Relaxed crystal structures

Co2GeAs (Pmn21), relaxed in r2SCAN:
{"group": "Pmn2_1", "cell": {"a": 3.397, "b": 5.197, "c": 5.859}, "sites": [["Co", "2a", 0, 0.7463, 0.197], ["Co", "2a", 0, 0.2563, 0.2937], ["Ge", "2a", 0, 0.95, 0.5803], ["As", "2a", 0, 0.4412, 0.9158]]}

Ni2GeSi (Pmn21), relaxed in r2SCAN:
{"group": "Pmn2_1", "cell": {"a": 3.365, "b": 5.26, "c": 5.691}, "sites": [["Ni", "2a", 0, 0.7444, 0.185], ["Ni", "2a", 0, 0.2681, 0.3056], ["Ge", "2a", 0, 0.9357, 0.5773], ["Si", "2a", 0, 0.4345, 0.9111]]}

Ni2GeSi (P21/m), relaxed in r2SCAN:
{"group": "P2_1/m", "cell": {"a": 5.214, "b": 3.381, "c": 5.72, "beta": 90.08}, "sites": [["Ni", "2e", 0.0109, 0.25, 0.1806], ["Ni", "2e", 0.501, 0.25, 0.2977], ["Ge", "2e", 0.1874, 0.25, 0.588], ["Si", "2e", 0.6834, 0.25, 0.9212]]}

Ni2GeSi (Pmmn), relaxed in r2SCAN:
{"group": "Pmmn", "origin": 2, "cell": {"a": 3.263, "b": 3.143, "c": 9.477}, "sites": [["Ni", "2a", 0.25, 0.25, 0.8359], ["Ni", "2a", 0.25, 0.25, 0.3195], ["Ge", "2a", 0.25, 0.25, 0.5846], ["Si", "2a", 0.25, 0.25, 0.0775]]}
